Relaxed structures from a DFT study of B in place of Al at the 180° domain wall on (10-10) in wurtzite AlN

They can include metastable forms and reference structures, such as a clean host or a free molecule. Learned potentials proposed many of the starting structures, and made any amorphous part.

The defect with the wall at one place (Al107BN108), relaxed in r2SCAN+rVV10:
216
Lattice="9.8285 0 0 0 9.4973 0 -0.001 1.5844 24.7418" pbc="T T T"
N 2.672 2.287 0.957
Al 4.601 2.287 0.964
N 7.588 2.287 0.958
Al 9.516 2.287 0.967
N 2.672 5.452 0.957
Al 4.601 5.452 0.964
N 7.588 5.452 0.958
Al 9.516 5.452 0.967
N 2.672 8.619 0.956
Al 4.601 8.618 0.963
N 7.588 8.618 0.957
Al 9.516 8.619 0.965
Al 2.128 0.704 1.848
Al 7.043 0.704 1.848
Al 2.128 3.87 1.85
Al 7.043 3.87 1.85
Al 2.128 7.036 1.847
Al 7.043 7.036 1.848
N 0.231 0.704 1.861
N 5.146 0.704 1.858
N 0.231 3.87 1.865
N 5.146 3.87 1.86
N 0.231 7.036 1.861
N 5.146 7.036 1.857
N 2.684 0.704 3.684
Al 4.586 0.704 3.69
N 7.599 0.704 3.684
Al 9.5 0.703 3.695
N 2.683 3.87 3.688
Al 4.586 3.87 3.692
N 7.599 3.87 3.687
Al 9.501 3.87 3.7
N 2.684 7.036 3.684
Al 4.586 7.036 3.689
N 7.599 7.036 3.684
Al 9.5 7.037 3.694
N 0.228 2.283 4.612
Al 2.132 2.285 4.603
N 5.142 2.286 4.602
Al 7.048 2.286 4.601
N 0.228 5.457 4.612
Al 2.132 5.455 4.603
N 5.142 5.454 4.602
Al 7.048 5.454 4.601
N 0.227 8.618 4.61
Al 2.132 8.619 4.601
N 5.143 8.618 4.6
Al 7.047 8.619 4.6
N 2.684 2.283 6.435
Al 4.589 2.284 6.433
N 7.602 2.284 6.432
Al 9.506 2.279 6.447
N 2.684 5.458 6.435
Al 4.589 5.456 6.433
N 7.602 5.456 6.432
Al 9.506 5.461 6.447
N 2.687 8.619 6.429
Al 4.591 8.619 6.431
N 7.6 8.619 6.431
Al 9.503 8.619 6.445
N 5.144 0.702 7.348
Al 7.049 0.703 7.348
N 0.23 3.87 7.346
Al 2.132 3.87 7.343
N 5.144 3.87 7.34
Al 7.048 3.87 7.341
N 5.144 7.038 7.348
Al 7.049 7.037 7.348
N 0.229 0.69 7.381
Al 2.133 0.697 7.354
Al 2.133 7.043 7.354
N 0.229 7.05 7.381
N 2.681 0.685 9.184
Al 4.597 0.691 9.181
N 7.608 0.708 9.174
Al 9.504 0.693 9.227
N 2.691 3.87 9.171
Al 4.593 3.87 9.17
N 7.6 3.87 9.169
Al 9.505 3.87 9.173
Al 4.597 7.049 9.181
N 7.608 7.032 9.174
Al 9.504 7.048 9.227
N 2.681 7.055 9.184
N 0.24 2.291 10.078
Al 2.137 2.284 10.075
N 5.141 2.285 10.08
Al 7.042 2.288 10.077
N 0.24 5.449 10.078
Al 2.137 5.456 10.075
N 5.141 5.456 10.08
Al 7.042 5.453 10.077
Al 2.094 8.619 10.125
N 5.195 8.619 10.094
Al 7.105 8.619 10.094
N 0.169 8.619 10.28
Al 9.506 2.249 11.893
N 2.684 2.267 11.91
Al 4.595 2.271 11.915
N 7.62 2.29 11.9
N 2.684 5.474 11.91
Al 4.595 5.469 11.915
N 7.62 5.45 11.9
Al 9.506 5.491 11.893
N 2.74 8.619 11.9
Al 4.614 8.619 11.91
N 7.816 8.619 11.902
B 9.438 8.619 11.904
N 0.152 7.216 12.692
N 0.152 10.022 12.692
N 0.222 3.87 12.781
Al 2.152 3.87 12.784
N 5.13 3.87 12.786
Al 7.067 3.87 12.786
N 5.201 7.05 12.775
Al 2.1 7.08 12.754
Al 7.144 7.052 12.787
Al 2.1 10.158 12.754
N 5.201 10.188 12.775
Al 7.144 10.186 12.787
Al 0.317 3.871 14.686
N 2.245 3.871 14.687
Al 5.222 3.871 14.692
N 7.15 3.871 14.693
N 2.201 7.039 14.656
Al 5.254 7.041 14.679
N 7.179 7.04 14.698
Al 0.271 7.075 14.652
Al 0.272 10.163 14.652
N 2.202 10.2 14.655
Al 5.254 10.198 14.679
N 7.179 10.198 14.698
Al 2.771 8.619 15.549
Al 2.777 2.276 15.556
N 4.679 2.276 15.572
Al 7.704 2.29 15.576
N 9.598 2.276 15.556
Al 2.777 5.465 15.556
N 4.679 5.465 15.572
Al 7.704 5.451 15.576
N 9.598 5.465 15.556
N 4.676 8.619 15.569
Al 7.702 8.619 15.594
N 9.588 8.619 15.598
Al 0.329 2.281 17.397
N 2.229 2.284 17.396
Al 5.24 2.285 17.407
N 7.143 2.287 17.408
Al 0.329 5.46 17.397
N 2.229 5.458 17.396
Al 5.24 5.456 17.407
N 7.143 5.454 17.408
Al 0.332 8.619 17.415
N 2.233 8.619 17.396
Al 5.234 8.619 17.409
N 7.135 8.619 17.417
Al 2.78 3.871 18.309
N 4.685 3.871 18.316
Al 7.697 3.871 18.319
N 9.603 3.871 18.308
Al 2.782 7.037 18.315
N 4.685 7.036 18.322
Al 7.695 7.036 18.324
N 9.6 7.036 18.322
Al 2.782 10.202 18.315
N 4.685 10.203 18.322
Al 7.695 10.203 18.324
N 9.6 10.203 18.322
Al 0.326 3.871 20.146
N 2.23 3.871 20.144
N 2.23 7.037 20.148
N 2.23 10.202 20.148
Al 5.239 3.871 20.15
N 7.145 3.871 20.15
Al 0.326 7.036 20.154
Al 5.239 7.037 20.154
N 7.144 7.036 20.154
Al 0.326 10.203 20.154
Al 5.239 10.202 20.154
N 7.144 10.203 20.154
Al 2.786 2.289 21.059
N 4.688 2.289 21.068
Al 7.701 2.289 21.064
N 9.603 2.29 21.067
Al 2.786 5.453 21.059
N 4.688 5.453 21.068
Al 7.701 5.453 21.064
N 9.602 5.452 21.067
Al 2.786 8.62 21.061
N 4.688 8.62 21.069
Al 7.7 8.62 21.065
N 9.602 8.62 21.069
Al 0.33 2.289 22.905
N 2.227 2.289 22.893
Al 5.243 2.289 22.905
N 7.141 2.289 22.896
Al 0.33 5.453 22.905
N 2.226 5.454 22.893
Al 5.243 5.454 22.905
N 7.141 5.454 22.896
Al 0.33 8.62 22.907
N 2.226 8.62 22.894
Al 5.243 8.62 22.906
N 7.141 8.62 22.897
Al 2.77 3.871 23.789
N 4.699 3.871 23.797
Al 7.685 3.871 23.791
N 9.614 3.871 23.798
Al 2.77 7.036 23.789
N 4.699 7.036 23.796
Al 7.685 7.036 23.791
N 9.614 7.036 23.798
Al 2.77 10.203 23.788
N 4.699 10.203 23.796
Al 7.685 10.203 23.79
N 9.614 10.203 23.797

The defect with the wall at one place (Al107BN108), relaxed in r2SCAN+rVV10:
216
Lattice="9.8285 0 0 0 9.4973 0 -0.001 1.5844 24.7418" pbc="T T T"
N 2.672 2.287 0.958
Al 4.601 2.287 0.965
N 7.587 2.287 0.958
Al 9.516 2.287 0.967
N 2.672 5.452 0.957
Al 4.601 5.452 0.965
N 7.587 5.452 0.957
Al 9.516 5.452 0.967
N 2.672 8.618 0.956
Al 4.601 8.618 0.964
N 7.587 8.618 0.956
Al 9.516 8.618 0.965
Al 2.127 0.704 1.848
Al 7.042 0.704 1.847
Al 7.043 3.87 1.849
Al 2.127 7.036 1.847
Al 7.042 7.036 1.847
N 0.231 0.704 1.861
N 5.145 0.704 1.858
N 0.23 3.87 1.865
Al 2.127 3.87 1.85
N 5.145 3.87 1.86
N 0.231 7.036 1.861
N 5.145 7.036 1.858
N 2.683 0.704 3.684
Al 4.584 0.704 3.69
N 7.597 0.704 3.684
Al 9.498 0.703 3.694
N 2.681 3.87 3.689
Al 4.584 3.87 3.692
N 7.598 3.87 3.687
Al 9.499 3.87 3.7
N 2.683 7.036 3.684
Al 4.584 7.036 3.69
N 7.597 7.036 3.683
Al 9.498 7.037 3.694
N 0.226 2.283 4.612
Al 2.13 2.284 4.603
N 5.14 2.286 4.603
Al 7.046 2.286 4.6
N 0.226 5.457 4.612
Al 2.13 5.455 4.603
N 5.14 5.454 4.603
Al 7.046 5.454 4.6
N 0.225 8.618 4.611
Al 2.13 8.618 4.601
N 5.141 8.618 4.601
Al 7.045 8.618 4.599
N 2.681 2.282 6.436
Al 4.585 2.284 6.433
N 7.599 2.284 6.431
Al 9.503 2.278 6.446
N 2.681 5.458 6.436
Al 4.585 5.456 6.433
N 7.599 5.456 6.431
Al 9.503 5.462 6.446
N 2.684 8.619 6.43
Al 4.587 8.619 6.431
N 7.597 8.619 6.43
Al 9.5 8.619 6.444
N 5.14 0.702 7.349
Al 7.045 0.703 7.348
N 0.227 3.87 7.345
Al 2.129 3.87 7.344
N 5.141 3.87 7.34
Al 7.044 3.87 7.34
N 5.14 7.038 7.349
Al 7.045 7.037 7.348
N 0.226 0.689 7.381
Al 2.13 0.697 7.355
Al 2.13 7.043 7.355
N 0.226 7.051 7.381
N 2.676 0.685 9.186
Al 4.592 0.691 9.18
N 7.605 0.708 9.172
Al 9.499 0.693 9.227
N 2.687 3.87 9.171
Al 4.588 3.87 9.169
N 7.596 3.87 9.167
Al 9.501 3.87 9.17
Al 4.592 7.049 9.18
N 7.605 7.032 9.172
Al 9.499 7.047 9.227
N 2.676 7.056 9.186
N 0.235 2.292 10.076
Al 2.134 2.284 10.08
N 5.137 2.285 10.08
Al 7.04 2.288 10.078
N 0.235 5.449 10.076
Al 2.134 5.456 10.081
N 5.137 5.455 10.08
Al 7.04 5.452 10.078
Al 2.091 8.619 10.133
N 5.193 8.619 10.095
Al 7.105 8.619 10.095
N 0.163 8.619 10.287
Al 9.503 2.249 11.886
N 2.674 2.269 11.913
Al 4.592 2.274 11.91
N 7.608 2.289 11.898
N 2.674 5.471 11.913
Al 4.592 5.467 11.91
N 7.608 5.451 11.898
Al 9.503 5.492 11.886
N 2.731 8.619 11.903
Al 4.609 8.619 11.905
N 7.806 8.619 11.902
B 9.437 8.619 11.897
N 0.163 7.209 12.708
N 0.163 10.028 12.708
N 0.227 3.87 12.798
Al 2.128 3.87 12.805
N 5.141 3.87 12.808
Al 7.046 3.87 12.804
N 5.195 7.05 12.804
Al 2.088 7.081 12.781
Al 7.107 7.05 12.799
Al 2.088 10.157 12.781
N 5.195 10.188 12.804
Al 7.107 10.188 12.799
N 2.694 3.871 14.63
Al 4.588 3.87 14.643
N 7.604 3.87 14.633
Al 9.5 3.87 14.628
N 2.684 7.042 14.607
Al 4.592 7.04 14.627
N 7.611 7.043 14.638
Al 9.499 7.078 14.603
N 2.684 10.197 14.607
Al 4.592 10.198 14.627
N 7.611 10.196 14.638
Al 9.499 10.16 14.603
N 0.22 2.268 15.487
Al 2.148 2.281 15.505
N 5.131 2.283 15.524
Al 7.062 2.283 15.519
N 0.22 5.473 15.487
Al 2.148 5.46 15.505
N 5.131 5.458 15.524
Al 7.062 5.458 15.519
N 0.227 8.619 15.531
Al 2.152 8.619 15.518
N 5.124 8.619 15.53
Al 7.053 8.619 15.526
Al 0.311 2.28 17.412
N 2.239 2.285 17.415
Al 5.229 2.287 17.433
N 7.158 2.287 17.427
Al 0.311 5.461 17.412
N 2.239 5.456 17.415
Al 5.229 5.455 17.433
N 7.158 5.455 17.427
Al 0.318 8.619 17.433
N 2.248 8.619 17.426
Al 5.223 8.619 17.438
N 7.152 8.619 17.432
Al 2.783 3.871 18.305
N 4.682 3.871 18.323
Al 7.704 3.871 18.311
N 9.601 3.871 18.306
Al 2.787 7.035 18.313
N 4.683 7.034 18.329
Al 7.702 7.037 18.316
N 9.599 7.036 18.322
Al 2.787 10.204 18.313
N 4.683 10.204 18.329
Al 7.702 10.201 18.316
N 9.599 10.202 18.322
Al 0.33 3.871 20.149
N 2.232 3.871 20.144
N 7.148 3.871 20.149
Al 5.244 3.871 20.157
Al 0.33 7.036 20.157
N 2.232 7.036 20.15
Al 5.244 7.036 20.161
N 7.147 7.036 20.153
Al 0.33 10.204 20.157
N 2.232 10.203 20.15
Al 5.244 10.203 20.161
N 7.147 10.202 20.153
Al 2.787 2.289 21.059
N 4.689 2.289 21.07
Al 7.702 2.289 21.061
N 9.604 2.29 21.066
Al 2.787 5.452 21.059
N 4.689 5.453 21.07
Al 7.702 5.453 21.061
N 9.604 5.452 21.066
Al 2.787 8.619 21.061
N 4.689 8.619 21.071
Al 7.702 8.619 21.063
N 9.604 8.619 21.068
Al 0.331 2.289 22.905
N 2.227 2.289 22.894
Al 5.245 2.289 22.907
N 7.142 2.289 22.895
Al 0.331 5.453 22.905
N 2.227 5.453 22.894
Al 5.245 5.453 22.907
N 7.142 5.453 22.895
Al 0.331 8.619 22.907
N 2.228 8.62 22.895
Al 5.245 8.619 22.908
N 7.142 8.619 22.896
Al 2.771 3.871 23.789
N 4.7 3.871 23.798
Al 7.686 3.871 23.79
N 9.615 3.871 23.798
Al 2.77 7.036 23.789
N 4.7 7.036 23.797
Al 7.686 7.036 23.79
N 9.615 7.036 23.797
Al 2.771 10.203 23.788
N 4.7 10.203 23.797
Al 7.686 10.203 23.789
N 9.615 10.203 23.796
